Relaxed structures: Pm-3m ZrIr3(111) on Fd-3m NdPt2(111)

1 cell of ZrIr3(111) on 1 of NdPt2(111), with [01-1] along [10-1]; the film is strained by −1.8% and −1.8% in the plane and +0.9% along its normal. The learned potential PET-MAD placed the film on the substrate, for up to three pairs of terminations. DFT then relaxed up to 6 Å on each side of the interface, with the rest of the substrate held and the rest of the film rigid, and the same atoms of each slab alone.

The interface (18 Ir, 6 Nd, 12 Pt and 6 Zr atoms), relaxed in r2SCAN+rVV10:
42
Lattice="5.473 0 0 -2.7365 4.7397 0 0 0 40.32" pbc="T T F"
Nd -0.001 0.01 6.988
Pt 2.743 0.013 8.513
Pt 1.388 2.369 8.516
Pt 4.107 2.363 8.508
Nd 0.001 0.004 10.278
Pt 0 3.16 10.798
Nd 2.734 1.583 11.363
Pt 0 1.58 13.062
Pt -1.368 3.95 13.062
Pt 1.368 3.95 13.062
Nd 2.732 1.582 14.751
Pt 5.464 0.004 15.27
Nd -0.008 3.164 15.924
Pt 1.362 0.789 17.478
Pt 4.103 0.79 17.486
Pt 2.732 3.163 17.478
Nd -0.01 3.163 19.353
Pt 2.725 1.584 19.682
Zr 2.737 4.736 21.807
Ir 2.737 0.017 21.861
Ir 1.381 2.359 21.862
Ir 4.088 2.355 21.861
Ir 0.003 1.56 24.11
Ir -1.376 3.95 24.109
Ir 1.384 3.951 24.109
Zr 2.74 1.574 24.176
Ir 1.375 0.779 26.426
Ir 4.116 0.779 26.423
Zr 0.009 3.151 26.422
Ir 2.746 3.153 26.426
Ir -1.354 2.358 28.723
Ir 1.382 2.357 28.723
Zr -2.723 4.728 28.724
Ir 0.013 4.729 28.723
Ir 0.012 1.573 31.013
Zr 2.747 1.567 31.028
Ir -1.352 3.937 31.014
Ir 1.38 3.937 31.014
Ir 1.387 0.78 33.252
Ir 4.119 0.78 33.25
Ir 2.753 3.144 33.251
Zr 0.015 3.15 33.264

The strained slab of Pm-3m ZrIr3(111) alone (18 Ir and 6 Zr atoms), relaxed in r2SCAN+rVV10:
24
Lattice="5.473 0 0 -2.7365 4.7397 0 0 0 25.6" pbc="T T F"
Zr 2.725 4.738 7.008
Ir 2.722 0.027 7.13
Ir 1.357 2.368 7.133
Ir 4.067 2.357 7.129
Ir -0.015 1.56 9.336
Ir -1.398 3.958 9.336
Ir 1.37 3.96 9.336
Zr 2.721 1.581 9.372
Ir 1.355 0.785 11.642
Ir 4.097 0.786 11.643
Zr -0.01 3.157 11.647
Ir 2.726 3.161 11.642
Ir 1.362 2.365 13.94
Ir 4.098 2.365 13.94
Ir -0.007 4.736 13.94
Zr 2.73 4.735 13.94
Ir -0.008 1.58 16.23
Zr 2.727 1.574 16.245
Ir -1.372 3.944 16.231
Ir 1.36 3.944 16.231
Ir 1.367 0.787 18.468
Ir 4.098 0.787 18.467
Zr -0.006 3.158 18.481
Ir 2.732 3.151 18.468

The interface (18 Ir, 6 Nd, 12 Pt and 6 Zr atoms), relaxed in r2SCAN+rVV10:
42
Lattice="5.473 0 0 -2.7365 4.7397 0 0 0 38.4" pbc="T T F"
Pt 2.736 0.031 6.588
Pt 1.391 2.363 6.583
Pt 4.085 2.362 6.584
Nd 5.471 0.003 7.676
Pt -0.001 3.158 8.787
Nd 2.733 1.581 9.274
Pt 0 1.58 11.001
Pt -1.368 3.95 11.001
Pt 1.368 3.95 11.001
Nd 2.736 1.58 12.677
Pt 2.72 4.733 13.202
Nd 0.001 3.167 13.807
Pt 1.399 0.806 15.392
Pt 4.111 0.819 15.446
Pt 2.755 3.155 15.438
Nd 0.093 3.213 17.246
Pt 2.75 1.589 17.792
Nd 0.085 0.051 17.958
Ir 1.201 2.276 20.105
Ir -0.161 4.65 20.134
Zr 3.944 2.28 20.342
Ir 2.565 4.64 20.546
Zr 1.284 0.748 22.616
Ir -0.11 3.102 22.569
Ir 3.981 0.738 22.669
Ir 2.624 3.089 22.673
Ir -0.128 1.512 24.915
Ir 2.6 1.511 24.937
Ir -1.499 3.886 24.918
Zr 1.227 3.878 24.94
Ir 1.235 2.305 27.225
Zr 3.971 2.305 27.225
Ir -0.134 4.675 27.225
Ir 2.604 4.676 27.225
Zr 1.233 0.727 29.53
Ir 3.972 0.722 29.515
Ir -0.13 3.099 29.515
Ir 2.602 3.096 29.516
Ir -0.129 1.511 31.753
Ir 2.601 1.511 31.753
Ir -1.5 3.886 31.752
Zr 1.237 3.885 31.765
